Relaxed structures from a DFT study of these cases:
- bis(2,4-dimethylpentadienyl)ruthenium adsorbed on hydroxylated monoclinic ZrO2(-111), with 4.5 bridging OH per nm²
- the reaction O-H* + Ru(dmpd)2 → O-Ru(dmpd)* + Hdmpd (Ru(dmpd)2 = bis(2,4-dimethylpentadienyl)ruthenium) on hydroxylated monoclinic ZrO2(-111), with 4.5 bridging OH per nm²

They can include metastable forms and reference structures, such as a clean host or a free molecule. Learned potentials proposed many of the starting structures, and made any amorphous part.

A slab (C14H34O78RuZr36), relaxed in r2SCAN+rVV10 with the first 45 atoms held:
163
Lattice="11.9703 0 0 -4.9808 11.1149 0 0 0 32.5" pbc="T T F"
H 0.136 2.003 6.001
H 6.455 5.707 6.001
H 0.808 9.414 6
H 7.439 2.711 6.131
H 1.79 6.416 6.131
H -3.862 10.115 6.135
O -0.314 2.757 6.399
O 6.005 6.461 6.4
O 0.357 10.167 6.4
O 7.946 3.331 6.665
O 2.297 7.037 6.664
O -3.355 10.739 6.665
O 10.665 0.424 7.316
O 5.014 4.129 7.315
O -0.636 7.834 7.316
O 4.149 0.677 7.63
O 8.146 0.699 7.563
Zr 9.684 2.355 7.648
O -1.501 4.382 7.631
O 2.496 4.404 7.561
Zr 4.033 6.059 7.648
O -3.155 8.109 7.562
O 4.819 8.087 7.63
Zr -1.617 9.764 7.648
Zr 3.741 2.632 8.046
Zr -1.91 6.337 8.046
Zr 4.411 10.042 8.046
Zr 6.226 0.108 8.101
Zr 0.575 3.813 8.1
Zr 6.894 7.518 8.101
O 1.751 2.014 8.175
O 8.07 5.719 8.178
O 2.42 9.424 8.178
Zr 0.501 0.4 8.405
Zr 6.821 4.106 8.405
Zr 1.17 7.811 8.405
O 5.89 2.14 8.743
O 0.24 5.845 8.743
O 6.559 9.55 8.743
O -0.659 2.231 9.026
O 5.661 5.936 9.027
O 0.01 9.641 9.027
O 8.57 3.07 9.241
O 2.919 6.775 9.241
O -2.731 10.48 9.241
O 3.791 3.002 9.997
O -1.842 6.723 9.992
O 4.46 10.42 9.985
O 6.681 0.199 10.308
O 1.036 3.898 10.333
O 7.352 7.597 10.31
O 0.247 0.321 10.542
O 6.559 4.016 10.546
O 0.913 7.721 10.542
Zr 5.557 2.029 10.848
Zr 6.224 9.442 10.847
Zr -0.095 5.741 10.872
O 4.241 0.463 11.021
O -1.401 4.177 11.029
O 4.918 7.875 11.04
Zr 0.401 9.739 11.127
Zr -0.281 2.34 11.174
Zr 6.043 6.038 11.166
Zr 8.617 3.561 11.259
Zr 2.973 7.249 11.258
Zr -2.685 10.963 11.271
O 9.734 1.743 11.396
O 4.081 5.419 11.404
O -1.543 9.144 11.442
Zr 8.433 0.17 11.586
Zr 2.772 3.852 11.607
Zr -2.863 7.563 11.577
O 1.771 1.861 11.913
O 8.107 5.586 11.877
O 2.462 9.278 11.868
O 7.299 1.995 12.114
O 1.651 5.695 12.127
O -3.999 9.394 12.076
O 5.232 10.379 12.423
O 4.54 2.873 12.467
O -1.093 6.614 12.484
O 0.504 10.304 13.13
O -0.236 2.795 13.209
O 6.067 6.442 13.181
O 8.975 3.665 13.39
O 3.333 7.363 13.398
O -2.374 11.059 13.449
O 8.097 0.042 13.691
O 2.431 3.736 13.72
O -3.179 7.457 13.677
Zr 7.821 5.481 14.027
Zr 2.23 9.177 14.012
Zr 1.499 1.761 14.065
O 0.904 7.631 14.245
Zr 7.792 2.098 14.324
O 6.582 3.877 14.319
Zr 2.084 5.791 14.335
Zr -3.595 9.417 14.314
Zr 4.586 3.256 14.41
Zr 5.248 10.658 14.396
O 0.296 0.13 14.49
Zr -1.083 7.034 14.455
O 6.348 8.829 14.5
Zr -0.568 10.984 14.645
O 9.833 1.537 14.763
Zr -1.357 3.566 14.789
O 4.169 5.203 14.813
Zr 4.963 7.242 14.77
O 5.86 1.492 14.856
O 0.165 5.238 14.853
O -1.515 9.109 14.855
O 3.319 1.691 15.138
O -2.332 5.475 15.087
O 3.954 9.186 15.162
O 6.741 6.37 15.73
O 1.077 9.992 15.73
O 0.373 2.622 15.774
O 8.689 3.153 16.037
O 2.949 6.836 16.027
H 7.314 7.047 16.14
H 1.597 10.637 16.221
H 0.878 3.206 16.349
O -3.749 8.822 16.337
H 2.483 7.575 16.436
H 8.248 3.9 16.46
H 7.36 9.184 16.616
H -0.16 8.026 16.673
H -0.992 6.441 17.119
H -2.92 10.935 17.135
H 5.196 10.981 17.084
C -0.851 7.499 17.335
H -0.097 0.544 17.367
C 6.188 10.851 17.515
H 9.342 5.776 17.577
H 4.461 8.974 17.901
C -2.391 10.626 18.031
H 7.667 6.011 18.23
H 5.729 7.767 18.204
Ru -2.69 8.451 18.154
H -1.428 11.111 18.178
C 8.71 6.318 18.265
H 0.614 9.542 18.276
C 6.41 9.804 18.339
C 5.345 8.75 18.499
C -0.685 7.894 18.697
C 0.442 8.816 19.071
C 7.614 9.553 19.132
H 1.362 8.233 19.187
C -3.108 10.267 19.207
C -2.811 6.769 19.533
H 5.046 8.659 19.547
C -1.57 7.448 19.721
H 0.259 9.344 20.007
H 7.346 9.078 20.076
H 7.204 6.685 20.421
H -1.445 10.65 20.537
C -2.532 10.571 20.564
C 8.25 6.651 20.727
H -1.387 7.843 20.717
H 2.059 0.421 20.908
H 8.419 5.683 21.209
H -2.817 9.823 21.306
H 8.425 7.43 21.469
